Relaxed surfaces of Cd2N9B9 (P-6)

Miller indices refer to the conventional cell with roughly a = 5.0 Å, c = 40.6 Å. A slab's termination, or an adsorbate's site, needn't be the most stable one. Unless it was free, the lattice is the bulk crystal's, which may come from another functional.

A (0001) slab (36 B, 8 Cd and 36 N atoms), relaxed in r2SCAN with the first 48 atoms held:
80
Lattice="5.0043 0 0 -2.5021 4.3338 0 0 0 51.607" pbc="T T F"
B 1.251 0.722 14.081
B 3.753 0.722 14.081
N 0 1.445 14.081
N 2.502 1.445 14.081
B 0 2.889 14.081
B 2.502 2.889 14.081
N -1.251 3.612 14.081
N 1.251 3.612 14.081
N 1.251 0.722 17.527
N 3.753 0.722 17.527
B 0 1.445 17.528
B 2.502 1.445 17.528
N 0 2.889 17.527
N 2.502 2.889 17.527
B -1.251 3.612 17.528
B 1.251 3.612 17.528
B 1.251 0.722 20.973
B 3.753 0.722 20.973
N 0 1.445 20.973
N 2.502 1.445 20.973
B 0 2.889 20.973
B 2.502 2.889 20.973
N -1.251 3.612 20.973
N 1.251 3.612 20.973
N 1.251 0.722 24.417
N 3.753 0.722 24.417
B 0 1.445 24.417
B 2.502 1.445 24.417
N 0 2.889 24.417
N 2.502 2.889 24.417
B -1.251 3.612 24.417
B 1.251 3.612 24.417
B 1.251 0.723 27.866
B 3.753 0.722 27.866
N 0 1.445 27.866
N 2.502 1.445 27.862
B 0 2.889 27.867
B 2.502 2.889 27.866
N -1.251 3.612 27.866
N 1.251 3.611 27.866
Cd -0.829 1.437 31.714
Cd 1.672 2.898 31.714
Cd -0.844 4.333 31.714
Cd 2.502 1.445 34.417
Cd 0 2.889 34.417
Cd -0.829 1.437 37.12
Cd 1.672 2.898 37.12
Cd -0.844 4.333 37.12
B 1.251 0.722 7.191
B 3.753 0.722 7.191
N 0 1.445 7.189
N 2.502 1.445 7.189
B 0 2.889 7.191
B 2.502 2.889 7.191
N -1.251 3.612 7.189
N 1.251 3.612 7.189
N 1.251 0.722 10.635
N 3.753 0.722 10.635
B 0 1.445 10.635
B 2.502 1.445 10.635
N 0 2.889 10.635
N 2.502 2.889 10.635
B -1.251 3.612 10.635
B 1.251 3.612 10.635
B 1.251 0.723 40.976
B 3.753 0.722 40.976
N 0 1.445 40.976
N 2.502 1.445 40.979
B 0 2.889 40.975
B 2.502 2.889 40.976
N -1.251 3.612 40.976
N 1.251 3.611 40.976
N 1.251 0.722 44.426
N 3.753 0.722 44.426
B 0 1.445 44.424
B 2.502 1.445 44.424
N 0 2.889 44.426
N 2.502 2.889 44.426
B -1.251 3.612 44.424
B 1.251 3.612 44.424
